Relaxed crystal structures

AlSb (P63mc), relaxed in r2SCAN+rVV10:
{"group": "P6_3mc", "cell": {"a": 4.339, "c": 7.156}, "sites": [["Al", "2b", "1/3", "2/3", 0], ["Sb", "2b", "1/3", "2/3", 0.3736]]}

GaAl5Sb6 (P31m), relaxed in r2SCAN+rVV10:
{"group": "P31m", "cell": {"a": 7.506, "c": 7.149}, "sites": [["Ga", "1a", 0, 0, 0], ["Al", "2b", "1/3", "2/3", -0.0003], ["Al", "3c", 0.3328, 0, 0.4993], ["Sb", "1a", 0, 0, 0.3718], ["Sb", "2b", "1/3", "2/3", 0.3734], ["Sb", "3c", 0.3316, 0, 0.8735]]}

GaAl6Sb7 (P63), relaxed in r2SCAN+rVV10:
{"group": "P6_3", "cell": {"a": 11.465, "c": 7.15}, "sites": [["Ga", "2b", "1/3", "2/3", 0], ["Al", "6c", 0.6188, 0.5235, -0.0003], ["Al", "6c", 0.0486, 0.8098, 0.0002], ["Sb", "2b", "1/3", "2/3", 0.3718], ["Sb", "6c", 0.6193, 0.5228, 0.3738], ["Sb", "6c", 0.0484, 0.81, 0.3738]]}

Al4BiSb3 (I-42m), relaxed in r2SCAN+rVV10:
{"group": "I-42m", "cell": {"a": 6.21, "c": 12.368}, "sites": [["Bi", "2a", 0, 0, 0], ["Sb", "2b", 0, 0, 0.5], ["Sb", "4d", 0, 0.5, 0.25], ["Al", "8i", 0.2545, 0.2545, 0.1266]]}

MgSiSb2 (I-42d), relaxed in r2SCAN+rVV10:
{"group": "I-42d", "cell": {"a": 6.38, "c": 11.743}, "sites": [["Mg", "4a", 0, 0, 0], ["Si", "4b", 0, 0, 0.5], ["Sb", "8d", 0.2803, 0.25, 0.125]]}

GaAl4Sb5 (Cmc21), relaxed in r2SCAN+rVV10:
{"group": "Cmc2_1", "cell": {"a": 21.659, "b": 7.501, "c": 7.148}, "sites": [["Ga", "4a", 0, 0.3342, 0], ["Al", "8b", 0.1996, 0.3337, -0.0001], ["Al", "8b", 0.4004, 0.333, -0.0002], ["Sb", "4a", 0, 0.335, 0.3721], ["Sb", "8b", 0.2001, 0.3326, 0.3736], ["Sb", "8b", 0.4007, 0.3327, 0.3738]]}

InAl6Sb7 (P63), relaxed in r2SCAN+rVV10:
{"group": "P6_3", "cell": {"a": 11.569, "c": 7.211}, "sites": [["In", "2b", "1/3", "2/3", 0], ["Al", "6c", 0.6214, 0.527, -0.0011], ["Al", "6c", 0.0429, 0.8088, -0.0018], ["Sb", "2b", "1/3", "2/3", 0.3908], ["Sb", "6c", 0.6171, 0.5333, 0.3686], ["Sb", "6c", 0.0432, 0.8077, 0.3701]]}

AlSb (P42/mnm), relaxed in r2SCAN+rVV10:
{"group": "P4_2/mnm", "cell": {"a": 7.489, "c": 4.374}, "sites": [["Al", "4g", 0.3279, 0.6721, 0], ["Sb", "4f", 0.3136, 0.3136, 0]]}

AlSb (Pnnm), relaxed in r2SCAN+rVV10:
{"group": "Pnnm", "cell": {"a": 7.527, "b": 7.281, "c": 4.378}, "sites": [["Al", "4g", 0.3013, 0.6428, 0], ["Sb", "4g", 0.3494, 0.2776, 0]]}

GaAl6Sb7 (R3), relaxed in r2SCAN+rVV10:
{"group": "R3", "cell": {"a": 11.507, "c": 10.652}, "sites": [["Ga", "3a", 0, 0, 0], ["Al", "9b", 0.2856, 0.8572, -0.0006], ["Al", "9b", 0.7146, 0.1432, 0.0005], ["Sb", "3a", 0, 0, 0.2489], ["Sb", "9b", 0.2854, 0.8568, 0.2497], ["Sb", "9b", 0.7138, 0.1435, 0.2507]]}

GaAl6Sb7 (I-4m2), relaxed in r2SCAN+rVV10:
{"group": "I-4m2", "cell": {"a": 4.35, "c": 43.051}, "sites": [["Ga", "2a", 0, 0, 0], ["Al", "4e", 0, 0, 0.1426], ["Al", "4e", 0, 0, 0.2858], ["Al", "4e", 0, 0, 0.429], ["Sb", "4f", 0, 0.5, 0.0353], ["Sb", "4f", 0, 0.5, 0.1784], ["Sb", "4f", 0, 0.5, 0.6068], ["Sb", "2d", 0, 0.5, 0.75]]}
